Relaxed structures: Nb2Mn3Ir

One point defect at a time was put into Nb2Mn3Ir: Mn vacancy; Ir-on-Mn antisite; Mn-on-Nb antisite. The perfect cell has 36 atoms. Its lattice was held, and the atoms relaxed.

Nb2Mn3Ir (P63/mmc), relaxed in r2SCAN:
{"group": "P6_3/mmc", "cell": {"a": 4.785, "c": 8.224}, "sites": [["Ir", "2a", 0, 0, 0], ["Mn", "6h", 0.1796, 0.3591, 0.25], ["Nb", "4f", "1/3", "2/3", 0.5721]]}

Nb2Mn3Ir (P63/mmc), relaxed in PBEsol:
{"group": "P6_3/mmc", "cell": {"a": 4.77, "c": 8.148}, "sites": [["Ir", "2a", 0, 0, 0], ["Mn", "6h", 0.1786, 0.3573, 0.75], ["Nb", "4f", "1/3", "2/3", 0.0708]]}

A neutral Mn vacancy in Nb2Mn3Ir (P63/mmc), 36-atom cell, spin-polarized, relaxed in r2SCAN (doubtful):
{"group": "Amm2", "cell": {"a": 8.224, "b": 14.354, "c": 8.287}, "sites": [["Ir", "4c", 0.2547, 0, 0.3432], ["Ir", "8f", 0.2513, 0.1666, 0.8325], ["Mn", "2a", 0, 0, 0.1711], ["Mn", "4d", 0, 0.0808, 0.923], ["Mn", "4d", 0, 0.0856, 0.4187], ["Mn", "4d", 0, 0.1652, 0.6617], ["Mn", "4d", 0, 0.2479, 0.4166], ["Mn", "4e", 0.5, 0.0797, 0.7257], ["Mn", "4e", 0.5, 0.0875, 0.2638], ["Mn", "4e", 0.5, 0.1659, 0], ["Mn", "4e", 0.5, 0.2463, 0.2422], ["Nb", "4c", 0.1804, 0, 0.6688], ["Nb", "4c", 0.3162, 0, 0.0031], ["Nb", "8f", 0.181, 0.1652, 0.1637], ["Nb", "8f", 0.3044, 0.1661, 0.4997]]}

A neutral Mn vacancy in Nb2Mn3Ir (P63/mmc), 36-atom cell, spin-polarized, relaxed in PBEsol (doubtful):
{"group": "Amm2", "cell": {"a": 8.148, "b": 14.309, "c": 8.261}, "sites": [["Ir", "4c", 0.2558, 0, 0.6593], ["Ir", "8f", 0.2512, 0.1659, 0.1679], ["Mn", "2a", 0, 0, 0.8351], ["Mn", "4d", 0, 0.0771, 0.073], ["Mn", "4d", 0, 0.0908, 0.5758], ["Mn", "4d", 0, 0.1662, 0.3472], ["Mn", "4d", 0, 0.2466, 0.5816], ["Mn", "4e", 0.5, 0.0734, 0.2635], ["Mn", "4e", 0.5, 0.0887, 0.7523], ["Mn", "4e", 0.5, 0.1637, 0.9914], ["Mn", "4e", 0.5, 0.2428, 0.7543], ["Nb", "4c", 0.1795, 0, 0.3309], ["Nb", "4c", 0.3213, 0, 0.9991], ["Nb", "8f", 0.1791, 0.1681, 0.8355], ["Nb", "8f", 0.3216, 0.166, 0.5016]]}

A neutral Ir-on-Mn antisite in Nb2Mn3Ir (P63/mmc), 36-atom cell, relaxed in r2SCAN:
{"group": "Amm2", "cell": {"a": 8.224, "b": 14.354, "c": 8.287}, "sites": [["Ir", "2b", 0.5, 0, 0.5106], ["Ir", "4c", 0.2466, 0, 0.3265], ["Ir", "8f", 0.2483, 0.1677, 0.834], ["Mn", "2a", 0, 0, 0.1488], ["Mn", "4d", 0, 0.0769, 0.9207], ["Mn", "4d", 0, 0.0889, 0.4226], ["Mn", "4d", 0, 0.1659, 0.6539], ["Mn", "4d", 0, 0.2425, 0.425], ["Mn", "4e", 0.5, 0.0795, 0.7608], ["Mn", "4e", 0.5, 0.0909, 0.2385], ["Mn", "4e", 0.5, 0.1693, 0.0114], ["Mn", "4e", 0.5, 0.2434, 0.2442], ["Nb", "4c", 0.1771, 0, 0.6645], ["Nb", "4c", 0.3216, 0, 0.9966], ["Nb", "8f", 0.1781, 0.1668, 0.1671], ["Nb", "8f", 0.3212, 0.1666, 0.5016]]}

A neutral Ir-on-Mn antisite in Nb2Mn3Ir (P63/mmc), 36-atom cell, relaxed in PBEsol:
{"group": "Amm2", "cell": {"a": 8.148, "b": 14.309, "c": 8.261}, "sites": [["Ir", "2b", 0.5, 0, 0.4894], ["Ir", "4c", 0.246, 0, 0.6736], ["Ir", "8f", 0.2487, 0.1679, 0.1659], ["Mn", "2a", 0, 0, 0.851], ["Mn", "4d", 0, 0.0774, 0.0796], ["Mn", "4d", 0, 0.089, 0.5775], ["Mn", "4d", 0, 0.1659, 0.3456], ["Mn", "4d", 0, 0.2427, 0.5754], ["Mn", "4e", 0.5, 0.0796, 0.2398], ["Mn", "4e", 0.5, 0.0906, 0.7608], ["Mn", "4e", 0.5, 0.1692, 0.9887], ["Mn", "4e", 0.5, 0.2436, 0.7557], ["Nb", "4c", 0.1787, 0, 0.3346], ["Nb", "4c", 0.32, 0, 0.0029], ["Nb", "8f", 0.1796, 0.1669, 0.8333], ["Nb", "8f", 0.3195, 0.1662, 0.4986]]}

A neutral Mn-on-Nb antisite in Nb2Mn3Ir (P63/mmc), 36-atom cell, spin-polarized, relaxed in r2SCAN:
{"group": "P31m", "cell": {"a": 8.287, "c": 8.224}, "sites": [["Ir", "3c", 0, 0.3303, 0.4987], ["Ir", "3c", 0, 0.3315, 0.9999], ["Mn", "1a", 0, 0, 0.9392], ["Mn", "3c", 0, 0.1601, 0.249], ["Mn", "3c", 0, 0.5026, 0.7478], ["Mn", "6d", 0.1613, 0.8304, 0.751], ["Mn", "6d", 0.1698, 0.5031, 0.2503], ["Nb", "1a", 0, 0, 0.5796], ["Nb", "2b", "1/3", "2/3", 0.5647], ["Nb", "2b", "1/3", "2/3", 0.9359], ["Nb", "3c", 0, 0.6674, 0.4342], ["Nb", "3c", 0, 0.6699, 0.0609]]}

A neutral Mn-on-Nb antisite in Nb2Mn3Ir (P63/mmc), 36-atom cell, spin-polarized, relaxed in PBEsol (doubtful):
{"group": "P31m", "cell": {"a": 8.261, "c": 8.148}, "sites": [["Ir", "3c", 0, 0.3298, 0.9995], ["Ir", "3c", 0, 0.3334, 0.4997], ["Mn", "1a", 0, 0, 0.9247], ["Mn", "3c", 0, 0.1548, 0.2498], ["Mn", "3c", 0, 0.5135, 0.7495], ["Mn", "6d", 0.1543, 0.8231, 0.752], ["Mn", "6d", 0.1793, 0.5131, 0.2498], ["Nb", "1a", 0, 0, 0.5806], ["Nb", "2b", "1/3", "2/3", 0.5706], ["Nb", "2b", "1/3", "2/3", 0.9296], ["Nb", "3c", 0, 0.6673, 0.4293], ["Nb", "3c", 0, 0.6718, 0.0667]]}
